Relaxed structures from a DFT study of the fcc Rh(111) / 7.1 H atoms per nm² / fcc Rh(111) junction

They can include metastable forms and reference structures, such as a clean host or a free molecule. Learned potentials proposed many of the starting structures, and made any amorphous part.

The stack (H4Rh90), relaxed in r2SCAN under constraints:
94
Lattice="8.0626 0 0 -4.0313 6.9825 0 0 0 33" pbc="T T F"
Rh 0 1.552 6.5
Rh 2.688 1.552 6.5
Rh 5.375 1.552 6.5
Rh -1.344 3.879 6.5
Rh 1.344 3.879 6.5
Rh 4.031 3.879 6.5
Rh -2.688 6.207 6.5
Rh 0 6.207 6.5
Rh 2.688 6.207 6.5
Rh 1.344 0.776 8.694
Rh 4.031 0.776 8.694
Rh 6.719 0.776 8.694
Rh 0 3.103 8.694
Rh 2.688 3.103 8.694
Rh 5.375 3.103 8.694
Rh -1.344 5.431 8.694
Rh 1.344 5.431 8.694
Rh 4.031 5.431 8.694
Rh 2.687 0.001 10.866
Rh -1.343 2.325 10.854
Rh 1.344 2.327 10.866
Rh 4.031 2.327 10.866
Rh -2.688 4.655 10.857
Rh 0.002 4.654 10.854
Rh 2.687 4.656 10.863
Rh 1.346 6.981 10.854
Rh 4.03 6.982 10.863
Rh -1.341 3.878 13.046
Rh 0.033 1.531 13.072
Rh 2.68 1.555 13.103
Rh 5.354 1.554 13.057
Rh 1.377 3.861 13.072
Rh 3.997 3.868 13.078
Rh -2.695 6.24 13.078
Rh -0.013 6.223 13.057
Rh 2.713 6.191 13.065
H 5.372 0.001 14.217
H 6.715 2.323 14.2
H -2.685 4.65 14.188
H -0.001 4.657 14.203
Rh 1.353 0.778 15.334
Rh 2.688 3.092 15.334
Rh 3.996 0.794 15.36
Rh 6.742 0.762 15.367
Rh 0.028 3.085 15.374
Rh 5.344 3.094 15.383
Rh 1.365 5.414 15.367
Rh 4.016 5.438 15.352
Rh -1.353 5.459 15.383
Rh 0.003 0 17.552
Rh 2.686 0.003 17.559
Rh 5.373 0.002 17.563
Rh -1.345 2.329 17.567
Rh 1.346 2.326 17.554
Rh 4.029 2.328 17.559
Rh -2.688 4.656 17.569
Rh -0.002 4.656 17.567
Rh 2.689 4.652 17.552
Rh 0.002 1.552 19.75
Rh 1.346 3.88 19.75
Rh 2.689 6.208 19.749
Rh 2.687 1.554 19.751
Rh 5.375 1.553 19.752
Rh -1.343 3.88 19.754
Rh 4.03 3.881 19.751
Rh -2.688 6.21 19.751
Rh 0 6.209 19.752
Rh 1.344 0.779 21.957
Rh 4.032 0.778 21.957
Rh 6.719 0.778 21.955
Rh 0 3.106 21.956
Rh 2.688 3.106 21.957
Rh 5.375 3.106 21.956
Rh -1.343 5.433 21.956
Rh 1.344 5.433 21.955
Rh 4.031 5.434 21.956
Rh 0 0.003 24.127
Rh 2.688 0.003 24.127
Rh 5.375 0.003 24.127
Rh -1.344 2.33 24.127
Rh 1.344 2.33 24.127
Rh 4.032 2.33 24.127
Rh -2.687 4.658 24.127
Rh 0 4.658 24.127
Rh 2.688 4.658 24.127
Rh 0 1.554 26.321
Rh 2.688 1.554 26.321
Rh 5.375 1.554 26.321
Rh -1.344 3.882 26.321
Rh 1.344 3.882 26.321
Rh 4.032 3.882 26.321
Rh -2.687 6.209 26.321
Rh 0 6.209 26.321
Rh 2.688 6.209 26.321

The stack (H4Rh90), relaxed in r2SCAN under constraints:
94
Lattice="8.0626 0 0 -4.0313 6.9825 0 0 0 33" pbc="T T F"
Rh 0 1.552 6.5
Rh 2.688 1.552 6.5
Rh 5.375 1.552 6.5
Rh -1.344 3.879 6.5
Rh 1.344 3.879 6.5
Rh 4.031 3.879 6.5
Rh -2.688 6.207 6.5
Rh 0 6.207 6.5
Rh 2.688 6.207 6.5
Rh 1.344 0.776 8.694
Rh 4.031 0.776 8.694
Rh 6.719 0.776 8.694
Rh 0 3.103 8.694
Rh 2.688 3.103 8.694
Rh 5.375 3.103 8.694
Rh -1.344 5.431 8.694
Rh 1.344 5.431 8.694
Rh 4.031 5.431 8.694
Rh 2.686 0.001 10.867
Rh -1.341 2.326 10.854
Rh 1.344 2.326 10.863
Rh 4.029 2.329 10.865
Rh -2.689 4.656 10.867
Rh 0.002 4.653 10.856
Rh 2.688 4.654 10.863
Rh -4.031 6.981 10.863
Rh 1.346 6.98 10.854
Rh 5.355 1.563 13.043
Rh 0.036 1.533 13.062
Rh 2.679 1.557 13.093
Rh -1.363 3.891 13.054
Rh 1.378 3.859 13.062
Rh 4.022 3.883 13.093
Rh -2.696 6.21 13.097
Rh -0.02 6.217 13.054
Rh 2.722 6.185 13.062
H -1.345 2.332 14.205
H -0.014 4.659 14.203
H 1.333 6.977 14.2
Rh 6.761 0.75 15.335
Rh 1.352 0.771 15.322
Rh 3.978 0.78 15.33
Rh 2.689 3.101 15.315
Rh 5.343 3.146 15.329
Rh 4.039 5.424 15.322
Rh 0.031 3.093 15.356
Rh -1.377 5.448 15.357
Rh 1.367 5.407 15.356
H 5.394 1.543 16.428
Rh 1.347 2.324 17.542
Rh 2.692 4.654 17.541
Rh -4.02 6.976 17.548
Rh -1.32 2.344 17.581
Rh 4.007 2.342 17.57
Rh -2.687 4.664 17.553
Rh -0.004 4.658 17.556
Rh -1.351 6.979 17.553
Rh 1.342 6.955 17.581
Rh 0.004 1.55 19.748
Rh 2.687 1.552 19.748
Rh 1.347 3.879 19.745
Rh 4.032 3.882 19.748
Rh 2.692 6.206 19.748
Rh 5.376 1.553 19.761
Rh -1.344 3.882 19.751
Rh -2.687 6.208 19.75
Rh -0.001 6.207 19.751
Rh 1.345 0.778 21.955
Rh 4.032 0.777 21.956
Rh 6.721 0.777 21.955
Rh 0.002 3.105 21.953
Rh 2.688 3.106 21.955
Rh 5.377 3.106 21.956
Rh -1.342 5.432 21.955
Rh 1.345 5.432 21.953
Rh 4.032 5.433 21.955
Rh 0.001 0.002 24.126
Rh 2.689 0.002 24.126
Rh 5.376 0.002 24.126
Rh -1.342 2.329 24.126
Rh 1.345 2.329 24.126
Rh 4.033 2.329 24.126
Rh -2.686 4.657 24.126
Rh 0.001 4.657 24.126
Rh 2.689 4.657 24.126
Rh 0.001 1.553 26.32
Rh 2.689 1.553 26.32
Rh 5.376 1.553 26.32
Rh -1.342 3.881 26.32
Rh 1.345 3.881 26.32
Rh 4.033 3.881 26.32
Rh -2.686 6.208 26.32
Rh 0.001 6.208 26.32
Rh 2.689 6.208 26.32

The stack (H4Rh90), relaxed in r2SCAN under constraints:
94
Lattice="8.0626 0 0 -4.0313 6.9825 0 0 0 33" pbc="T T F"
Rh 0 1.552 6.5
Rh 2.688 1.552 6.5
Rh 5.375 1.552 6.5
Rh -1.344 3.879 6.5
Rh 1.344 3.879 6.5
Rh 4.031 3.879 6.5
Rh -2.688 6.207 6.5
Rh 0 6.207 6.5
Rh 2.688 6.207 6.5
Rh 1.344 0.776 8.694
Rh 4.031 0.776 8.694
Rh 6.719 0.776 8.694
Rh 0 3.103 8.694
Rh 2.688 3.103 8.694
Rh 5.375 3.103 8.694
Rh -1.344 5.431 8.694
Rh 1.344 5.431 8.694
Rh 4.031 5.431 8.694
Rh 0 -0.001 10.863
Rh 5.376 0.001 10.867
Rh -1.344 2.327 10.863
Rh 1.342 2.326 10.855
Rh 4.033 2.328 10.867
Rh -2.688 4.654 10.863
Rh -0.002 4.654 10.855
Rh 2.689 4.656 10.867
Rh -1.346 6.981 10.855
Rh -0.035 1.531 13.063
Rh 2.709 1.564 13.053
Rh 5.384 1.556 13.092
Rh -1.379 3.859 13.063
Rh 1.365 3.891 13.055
Rh 4.039 3.884 13.094
Rh -2.723 6.186 13.063
Rh 0.021 6.218 13.053
Rh 2.696 6.21 13.094
H 1.343 2.324 14.19
H -0.001 4.652 14.19
H -1.348 6.977 14.194
Rh 4.065 0.794 15.334
Rh 6.711 0.771 15.311
Rh 2.718 3.121 15.344
Rh 5.367 3.098 15.311
Rh 1.376 5.447 15.345
Rh 4.022 5.425 15.315
Rh 1.321 0.764 15.353
Rh -0.022 3.089 15.351
Rh -1.365 5.415 15.353
Rh 8.061 0.001 17.538
Rh -1.338 2.331 17.531
Rh 1.338 2.335 17.545
Rh 4.032 2.359 17.517
Rh 0.002 4.648 17.545
Rh 2.687 4.656 17.543
Rh 5.374 4.654 17.538
Rh -1.367 6.971 17.528
Rh 1.37 6.97 17.518
H 4.035 0.78 18.653
Rh -0.002 1.551 19.738
Rh -1.347 3.881 19.738
Rh 1.345 3.882 19.741
Rh 4.031 3.891 19.745
Rh -2.698 6.203 19.745
Rh 2.696 6.204 19.745
Rh 2.661 1.568 19.764
Rh 5.401 1.568 19.762
Rh 0 6.178 19.765
Rh 1.342 0.777 21.953
Rh 4.03 0.778 21.963
Rh 6.719 0.777 21.954
Rh -0.001 3.105 21.951
Rh 2.687 3.107 21.955
Rh 5.374 3.107 21.954
Rh -1.346 5.433 21.953
Rh 1.344 5.433 21.955
Rh 4.031 5.433 21.955
Rh -0.001 0.002 24.125
Rh 2.687 0.002 24.125
Rh 5.374 0.002 24.125
Rh -1.345 2.33 24.125
Rh 1.343 2.33 24.125
Rh 4.031 2.33 24.125
Rh -2.688 4.657 24.125
Rh -0.001 4.657 24.125
Rh 2.687 4.657 24.125
Rh -0.001 1.554 26.319
Rh 2.687 1.554 26.319
Rh 5.374 1.554 26.319
Rh -1.345 3.881 26.319
Rh 1.343 3.881 26.319
Rh 4.031 3.881 26.319
Rh -2.688 6.209 26.319
Rh -0.001 6.209 26.319
Rh 2.687 6.209 26.319

The stack (H4Rh90), relaxed in r2SCAN under constraints:
94
Lattice="8.0626 0 0 -4.0313 6.9825 0 0 0 33" pbc="T T F"
Rh 0 1.552 6.5
Rh 2.688 1.552 6.5
Rh 5.375 1.552 6.5
Rh -1.344 3.879 6.5
Rh 1.344 3.879 6.5
Rh 4.031 3.879 6.5
Rh -2.688 6.207 6.5
Rh 0 6.207 6.5
Rh 2.688 6.207 6.5
Rh 1.344 0.776 8.694
Rh 4.031 0.776 8.694
Rh 6.719 0.776 8.694
Rh 0 3.103 8.694
Rh 2.688 3.103 8.694
Rh 5.375 3.103 8.694
Rh -1.344 5.431 8.694
Rh 1.344 5.431 8.694
Rh 4.031 5.431 8.694
Rh -0.001 0.001 10.853
Rh 2.688 0.003 10.863
Rh 5.376 0.001 10.853
Rh 1.344 2.326 10.866
Rh 4.031 2.326 10.866
Rh 6.719 2.325 10.863
Rh -2.688 4.655 10.857
Rh 0.001 4.655 10.857
Rh 2.688 4.655 10.863
Rh 2.688 6.189 13.049
Rh 0.007 1.574 13.071
Rh 2.688 1.559 13.097
Rh 5.369 1.574 13.072
Rh -1.344 3.851 13.064
Rh 1.371 3.856 13.079
Rh 4.004 3.856 13.079
Rh -2.672 6.228 13.056
Rh -0.015 6.228 13.056
H -2.685 4.657 14.194
H -0.002 4.657 14.194
H 1.347 6.976 14.218
H 4.028 6.976 14.218
Rh 2.688 3.094 15.333
Rh 1.37 0.797 15.352
Rh 4.005 0.797 15.352
Rh 6.719 0.802 15.367
Rh 0.007 3.079 15.36
Rh 5.369 3.079 15.36
Rh -1.344 5.446 15.383
Rh 1.358 5.409 15.376
Rh 4.017 5.409 15.376
Rh 0.001 0.001 17.563
Rh 2.688 0.002 17.557
Rh 5.374 0.001 17.563
Rh -1.344 2.331 17.556
Rh 1.345 2.33 17.554
Rh 4.031 2.33 17.554
Rh -2.687 4.654 17.569
Rh -0.001 4.654 17.569
Rh 2.688 4.652 17.558
Rh 0 1.555 19.75
Rh 2.688 1.555 19.749
Rh 5.375 1.555 19.75
Rh -1.344 3.88 19.753
Rh 1.345 3.88 19.752
Rh 4.03 3.88 19.752
Rh -2.687 6.211 19.752
Rh 0 6.211 19.752
Rh 2.688 6.209 19.751
Rh 1.344 0.779 21.956
Rh 4.031 0.779 21.956
Rh 6.719 0.779 21.955
Rh 0 3.107 21.957
Rh 2.688 3.107 21.957
Rh 5.375 3.107 21.957
Rh -1.344 5.434 21.956
Rh 1.344 5.434 21.956
Rh 4.031 5.434 21.956
Rh 0 0.003 24.127
Rh 2.688 0.003 24.127
Rh 5.375 0.003 24.127
Rh -1.344 2.331 24.127
Rh 1.344 2.331 24.127
Rh 4.031 2.331 24.127
Rh -2.687 4.658 24.127
Rh 0 4.658 24.127
Rh 2.688 4.658 24.127
Rh 0 1.555 26.322
Rh 2.688 1.555 26.322
Rh 5.375 1.555 26.322
Rh -1.344 3.882 26.322
Rh 1.344 3.882 26.322
Rh 4.031 3.882 26.322
Rh -2.687 6.21 26.322
Rh 0 6.21 26.322
Rh 2.688 6.21 26.322

The stack (H4Rh90), relaxed in r2SCAN under constraints:
94
Lattice="8.0626 0 0 -4.0313 6.9825 0 0 0 33" pbc="T T F"
Rh 0 1.552 6.5
Rh 2.688 1.552 6.5
Rh 5.375 1.552 6.5
Rh -1.344 3.879 6.5
Rh 1.344 3.879 6.5
Rh 4.031 3.879 6.5
Rh -2.688 6.207 6.5
Rh 0 6.207 6.5
Rh 2.688 6.207 6.5
Rh 1.344 0.776 8.694
Rh 4.031 0.776 8.694
Rh 6.719 0.776 8.694
Rh 0 3.103 8.694
Rh 2.688 3.103 8.694
Rh 5.375 3.103 8.694
Rh -1.344 5.431 8.694
Rh 1.344 5.431 8.694
Rh 4.031 5.431 8.694
Rh 1.343 2.327 10.857
Rh 4.032 2.329 10.867
Rh 6.719 2.326 10.854
Rh 0.001 4.655 10.853
Rh 2.689 4.657 10.862
Rh 5.374 4.656 10.853
Rh -1.344 6.981 10.867
Rh 1.345 6.981 10.866
Rh 4.03 6.979 10.862
Rh -1.352 3.883 13.039
Rh -0.003 1.516 13.057
Rh 2.714 1.536 13.085
Rh 5.351 1.529 13.079
Rh 1.374 3.898 13.057
Rh 4.007 3.876 13.071
Rh -2.698 6.228 13.071
Rh 0.008 6.237 13.079
Rh 2.689 6.204 13.089
H -1.343 2.327 14.206
H 1.34 2.325 14.196
H -2.684 4.652 14.217
H -0.002 4.651 14.208
Rh 4.03 0.775 15.341
Rh 4.006 5.443 15.344
Rh 6.711 0.743 15.351
Rh 1.354 0.752 15.36
Rh 0.008 3.097 15.394
Rh 2.711 3.104 15.36
Rh 5.346 3.082 15.375
Rh -1.341 5.464 15.374
Rh 1.367 5.451 15.351
Rh 0.001 0.002 17.551
Rh 2.69 0.004 17.558
Rh 5.373 0.002 17.553
Rh 1.346 2.327 17.569
Rh 4.03 2.325 17.558
Rh 6.718 2.326 17.568
Rh -2.687 4.656 17.563
Rh 0.001 4.657 17.568
Rh 2.687 4.654 17.551
Rh 4.03 3.882 19.75
Rh -2.689 6.209 19.749
Rh 2.688 6.209 19.747
Rh 0 1.551 19.751
Rh 2.689 1.553 19.753
Rh 5.374 1.552 19.751
Rh -1.345 3.881 19.752
Rh 1.346 3.883 19.751
Rh 0.001 6.21 19.751
Rh 1.343 0.779 21.956
Rh 4.032 0.779 21.957
Rh 6.719 0.779 21.956
Rh 0 3.106 21.955
Rh 2.688 3.107 21.956
Rh 5.375 3.107 21.955
Rh -1.344 5.434 21.955
Rh 1.344 5.434 21.956
Rh 4.031 5.434 21.955
Rh 0 0.003 24.127
Rh 2.688 0.003 24.127
Rh 5.375 0.003 24.127
Rh -1.344 2.331 24.127
Rh 1.344 2.331 24.127
Rh 4.031 2.331 24.127
Rh -2.688 4.658 24.127
Rh 0 4.658 24.127
Rh 2.688 4.658 24.127
Rh 0 1.555 26.321
Rh 2.688 1.555 26.321
Rh 5.375 1.555 26.321
Rh -1.344 3.882 26.321
Rh 1.344 3.882 26.321
Rh 4.031 3.882 26.321
Rh -2.688 6.21 26.321
Rh 0 6.21 26.321
Rh 2.688 6.21 26.321

The stack (H4Rh90), relaxed in r2SCAN under constraints:
94
Lattice="8.0626 0 0 -4.0313 6.9825 0 0 0 33" pbc="T T F"
Rh 0 1.552 6.5
Rh 2.688 1.552 6.5
Rh 5.375 1.552 6.5
Rh -1.344 3.879 6.5
Rh 1.344 3.879 6.5
Rh 4.031 3.879 6.5
Rh -2.688 6.207 6.5
Rh 0 6.207 6.5
Rh 2.688 6.207 6.5
Rh 1.344 0.776 8.694
Rh 4.031 0.776 8.694
Rh 6.719 0.776 8.694
Rh 0 3.103 8.694
Rh 2.688 3.103 8.694
Rh 5.375 3.103 8.694
Rh -1.344 5.431 8.694
Rh 1.344 5.431 8.694
Rh 4.031 5.431 8.694
Rh 2.686 0.001 10.867
Rh -1.343 2.328 10.855
Rh 1.344 2.328 10.863
Rh 4.029 2.33 10.863
Rh 0.001 4.653 10.864
Rh 2.688 4.653 10.864
Rh 5.374 4.655 10.868
Rh -4.031 6.981 10.866
Rh 1.345 6.981 10.854
Rh 5.354 1.565 13.033
Rh 0.035 1.543 13.059
Rh 2.678 1.559 13.082
Rh -1.339 3.906 13.066
Rh 1.353 3.872 13.076
Rh 4.021 3.882 13.087
Rh -2.688 6.208 13.094
Rh -0.022 6.19 13.055
Rh 2.715 6.183 13.059
H 5.377 -0.001 14.188
H 6.713 2.327 14.192
Rh 1.345 0.775 15.311
Rh 3.982 0.796 15.296
Rh 6.77 0.755 15.328
Rh 0.033 3.111 15.322
Rh 2.68 3.105 15.304
Rh 5.353 3.15 15.319
Rh -1.376 5.421 15.301
Rh 1.368 5.383 15.304
Rh 4.04 5.428 15.318
H 5.374 1.551 16.426
H 0.008 6.205 16.423
Rh 1.346 2.326 17.53
Rh 2.7 4.653 17.537
Rh 5.368 4.663 17.549
Rh -4.02 6.975 17.542
Rh 2.655 0.01 17.566
Rh -1.321 2.345 17.57
Rh 4.006 2.352 17.566
Rh -0.003 4.629 17.559
Rh 1.366 6.97 17.592
Rh 0.004 1.552 19.745
Rh 2.688 1.555 19.747
Rh -1.344 3.883 19.749
Rh 1.347 3.88 19.743
Rh 4.032 3.883 19.749
Rh 2.693 6.205 19.75
Rh 5.375 1.555 19.762
Rh -2.687 6.207 19.75
Rh 0 6.207 19.76
Rh 1.345 0.779 21.954
Rh 4.032 0.778 21.956
Rh 6.722 0.778 21.954
Rh 0.003 3.105 21.953
Rh 2.688 3.106 21.953
Rh 5.377 3.106 21.955
Rh -1.342 5.432 21.956
Rh 1.346 5.432 21.954
Rh 4.033 5.433 21.955
Rh 0.002 0.002 24.125
Rh 2.689 0.002 24.125
Rh 5.377 0.002 24.125
Rh -1.342 2.33 24.125
Rh 1.345 2.33 24.125
Rh 4.033 2.33 24.125
Rh -2.686 4.657 24.125
Rh 0.002 4.657 24.125
Rh 2.689 4.657 24.125
Rh 0.002 1.554 26.319
Rh 2.689 1.554 26.319
Rh 5.377 1.554 26.319
Rh -1.342 3.881 26.319
Rh 1.345 3.881 26.319
Rh 4.033 3.881 26.319
Rh -2.686 6.209 26.319
Rh 0.002 6.209 26.319
Rh 2.689 6.209 26.319

The stack (H4Rh90), relaxed in r2SCAN under constraints:
94
Lattice="8.0626 0 0 -4.0313 6.9825 0 0 0 33" pbc="T T F"
Rh 0 1.552 6.5
Rh 2.688 1.552 6.5
Rh 5.375 1.552 6.5
Rh -1.344 3.879 6.5
Rh 1.344 3.879 6.5
Rh 4.031 3.879 6.5
Rh -2.688 6.207 6.5
Rh 0 6.207 6.5
Rh 2.688 6.207 6.5
Rh 1.344 0.776 8.694
Rh 4.031 0.776 8.694
Rh 6.719 0.776 8.694
Rh 0 3.103 8.694
Rh 2.688 3.103 8.694
Rh 5.375 3.103 8.694
Rh -1.344 5.431 8.694
Rh 1.344 5.431 8.694
Rh 4.031 5.431 8.694
Rh 0.001 -0.001 10.863
Rh 2.688 0.001 10.866
Rh -1.343 2.327 10.858
Rh 1.345 2.327 10.863
Rh 4.029 2.327 10.864
Rh -2.688 4.656 10.867
Rh 0.001 4.654 10.865
Rh 2.687 4.653 10.854
Rh 1.343 6.981 10.855
Rh 2.712 6.211 13.045
Rh 0.036 1.539 13.069
Rh 2.68 1.548 13.087
Rh 5.349 1.564 13.055
Rh -1.343 3.909 13.076
Rh 1.328 3.859 13.061
Rh 4.047 3.867 13.07
Rh -2.68 6.21 13.093
Rh -0.032 6.196 13.068
H 5.386 0 14.194
H 6.715 2.318 14.18
H 2.69 4.658 14.209
Rh 1.351 0.77 15.31
Rh 3.999 0.786 15.337
Rh 0.016 3.111 15.336
Rh 2.688 3.071 15.331
Rh 5.36 3.121 15.349
Rh -1.352 5.435 15.319
Rh 1.319 5.417 15.342
Rh 4.068 5.443 15.338
Rh 6.745 0.772 15.361
Rh 0.01 0.006 17.536
Rh 2.679 0.004 17.532
Rh 5.374 0.033 17.527
Rh 1.343 2.318 17.53
Rh 4.032 2.329 17.542
Rh -0.03 4.642 17.516
Rh 2.715 4.642 17.523
Rh -2.686 4.658 17.543
Rh -1.343 2.33 17.554
H 1.342 5.429 18.638
Rh 0.001 1.554 19.739
Rh 2.689 1.555 19.737
Rh 5.374 1.564 19.747
Rh -1.351 3.878 19.747
Rh 4.04 3.876 19.745
Rh -2.687 6.209 19.739
Rh 1.344 3.851 19.762
Rh -0.026 6.223 19.762
Rh 2.715 6.223 19.763
Rh 1.344 0.779 21.952
Rh 4.033 0.78 21.954
Rh 6.719 0.78 21.953
Rh 0 3.107 21.954
Rh 2.689 3.106 21.953
Rh 5.376 3.106 21.955
Rh -1.343 5.433 21.954
Rh 1.345 5.434 21.961
Rh 4.032 5.433 21.954
Rh 0.001 0.003 24.124
Rh 2.688 0.003 24.124
Rh 5.376 0.003 24.124
Rh -1.343 2.33 24.124
Rh 1.344 2.33 24.124
Rh 4.032 2.33 24.124
Rh -2.687 4.658 24.124
Rh 0.001 4.658 24.124
Rh 2.688 4.658 24.124
Rh 0.001 1.555 26.319
Rh 2.688 1.555 26.319
Rh 5.376 1.555 26.319
Rh -1.343 3.882 26.319
Rh 1.344 3.882 26.319
Rh 4.032 3.882 26.319
Rh -2.687 6.21 26.319
Rh 0.001 6.21 26.319
Rh 2.688 6.21 26.319

The stack (H4Rh90), relaxed in r2SCAN under constraints:
94
Lattice="8.0626 0 0 -4.0313 6.9825 0 0 0 33" pbc="T T F"
Rh 0 1.552 6.5
Rh 2.688 1.552 6.5
Rh 5.375 1.552 6.5
Rh -1.344 3.879 6.5
Rh 1.344 3.879 6.5
Rh 4.031 3.879 6.5
Rh -2.688 6.207 6.5
Rh 0 6.207 6.5
Rh 2.688 6.207 6.5
Rh 1.344 0.776 8.694
Rh 4.031 0.776 8.694
Rh 6.719 0.776 8.694
Rh 0 3.103 8.694
Rh 2.688 3.103 8.694
Rh 5.375 3.103 8.694
Rh -1.344 5.431 8.694
Rh 1.344 5.431 8.694
Rh 4.031 5.431 8.694
Rh 2.69 0.001 10.863
Rh 5.375 0 10.864
Rh 8.061 0.001 10.855
Rh 1.344 2.327 10.868
Rh 4.032 2.325 10.862
Rh 6.718 2.326 10.866
Rh 0 4.655 10.869
Rh 2.686 4.655 10.864
Rh 5.375 4.653 10.853
Rh 4.006 3.854 13.047
Rh -2.663 6.22 13.034
Rh 5.366 1.545 13.076
Rh -0.003 1.582 13.068
Rh 2.7 1.553 13.084
Rh -1.32 3.865 13.066
Rh 1.345 3.881 13.094
Rh 0.009 6.213 13.082
Rh 2.652 6.198 13.059
H 0.002 0.015 14.183
H 5.367 4.655 14.188
Rh 1.368 0.821 15.319
Rh 4.039 0.768 15.297
Rh 6.687 0.791 15.33
Rh 0.008 3.108 15.327
Rh 2.656 3.085 15.293
Rh 5.4 3.055 15.305
Rh -1.283 5.429 15.312
Rh 1.329 5.43 15.312
Rh 3.992 5.429 15.313
H 4.032 3.86 16.431
H -2.695 6.203 16.427
Rh -1.331 2.326 17.541
Rh 1.335 2.334 17.549
Rh 0.008 4.647 17.543
Rh 1.345 6.979 17.53
Rh 2.711 0.014 17.559
Rh 8.038 0.025 17.578
Rh 4.028 2.297 17.557
Rh -2.664 4.641 17.593
Rh 2.653 4.663 17.567
Rh 2.686 1.553 19.747
Rh 5.376 1.552 19.744
Rh 0.001 6.207 19.744
Rh 2.686 6.207 19.75
Rh 0 1.555 19.751
Rh -1.341 3.877 19.751
Rh 1.343 3.879 19.751
Rh 4.029 3.878 19.761
Rh -2.688 6.209 19.762
Rh 1.344 0.778 21.956
Rh 4.032 0.777 21.953
Rh 6.718 0.777 21.954
Rh 0 3.105 21.956
Rh 2.687 3.104 21.956
Rh 5.376 3.103 21.955
Rh -1.342 5.432 21.955
Rh 1.343 5.433 21.954
Rh 4.03 5.432 21.956
Rh 0 0.001 24.126
Rh 2.688 0.001 24.126
Rh 5.375 0.001 24.126
Rh -1.344 2.329 24.126
Rh 1.344 2.329 24.126
Rh 4.031 2.329 24.126
Rh -2.687 4.656 24.126
Rh 0 4.656 24.126
Rh 2.688 4.656 24.126
Rh 0 1.553 26.32
Rh 2.688 1.553 26.32
Rh 5.375 1.553 26.32
Rh -1.344 3.88 26.32
Rh 1.344 3.88 26.32
Rh 4.031 3.88 26.32
Rh -2.688 6.208 26.32
Rh 0 6.208 26.32
Rh 2.688 6.208 26.32

The stack (H4Rh90), relaxed in r2SCAN under constraints:
94
Lattice="8.0626 0 0 -4.0313 6.9825 0 0 0 33" pbc="T T F"
Rh 0 1.552 6.5
Rh 2.688 1.552 6.5
Rh 5.375 1.552 6.5
Rh -1.344 3.879 6.5
Rh 1.344 3.879 6.5
Rh 4.031 3.879 6.5
Rh -2.688 6.207 6.5
Rh 0 6.207 6.5
Rh 2.688 6.207 6.5
Rh 1.344 0.776 8.694
Rh 4.031 0.776 8.694
Rh 6.719 0.776 8.694
Rh 0 3.103 8.694
Rh 2.688 3.103 8.694
Rh 5.375 3.103 8.694
Rh -1.344 5.431 8.694
Rh 1.344 5.431 8.694
Rh 4.031 5.431 8.694
Rh 0 0 10.862
Rh 2.686 0 10.863
Rh 5.376 0 10.857
Rh -1.343 2.326 10.863
Rh 1.343 2.327 10.857
Rh 4.031 2.328 10.867
Rh -2.688 4.656 10.857
Rh 0 4.655 10.854
Rh 2.688 4.656 10.863
Rh -0.02 1.531 13.071
Rh 2.705 1.54 13.079
Rh 5.376 1.572 13.078
Rh -1.35 3.856 13.057
Rh 1.367 3.886 13.057
Rh 4.013 3.869 13.079
Rh -2.695 6.233 13.071
Rh -0.017 6.223 13.057
Rh 2.715 6.199 13.071
H 1.339 2.327 14.202
H -2.682 4.65 14.207
H -0.005 4.64 14.205
H 1.343 6.975 14.205
Rh 1.345 0.754 15.354
Rh 4.013 0.793 15.36
Rh 6.736 0.785 15.352
Rh -0.016 3.085 15.376
Rh 2.714 3.108 15.36
Rh 5.367 3.076 15.362
Rh 1.366 5.423 15.376
Rh 4.013 5.438 15.353
Rh -1.349 5.452 15.375
Rh 0 0 17.553
Rh 2.689 0.002 17.557
Rh 5.375 0.002 17.565
Rh 1.346 2.328 17.565
Rh 4.031 2.328 17.559
Rh 6.717 2.328 17.558
Rh 0 4.656 17.569
Rh 2.689 4.654 17.558
Rh 5.375 4.654 17.565
Rh 0 1.552 19.751
Rh 2.688 1.553 19.752
Rh 5.376 1.554 19.752
Rh -1.344 3.88 19.753
Rh 1.345 3.881 19.753
Rh 4.031 3.881 19.752
Rh -2.688 6.21 19.751
Rh 0 6.209 19.752
Rh 2.689 6.209 19.751
Rh 1.344 0.779 21.957
Rh 4.032 0.778 21.957
Rh 6.719 0.779 21.957
Rh 0 3.106 21.956
Rh 2.688 3.106 21.957
Rh 5.376 3.106 21.957
Rh -1.343 5.434 21.956
Rh 1.344 5.433 21.956
Rh 4.031 5.434 21.957
Rh 0 0.003 24.128
Rh 2.688 0.003 24.128
Rh 5.375 0.003 24.128
Rh -1.343 2.33 24.128
Rh 1.344 2.33 24.128
Rh 4.032 2.33 24.128
Rh -2.687 4.658 24.128
Rh 0 4.658 24.128
Rh 2.688 4.658 24.128
Rh 0 1.554 26.322
Rh 2.688 1.554 26.322
Rh 5.375 1.554 26.322
Rh -1.343 3.882 26.322
Rh 1.344 3.882 26.322
Rh 4.032 3.882 26.322
Rh -2.687 6.209 26.322
Rh 0 6.209 26.322
Rh 2.688 6.209 26.322
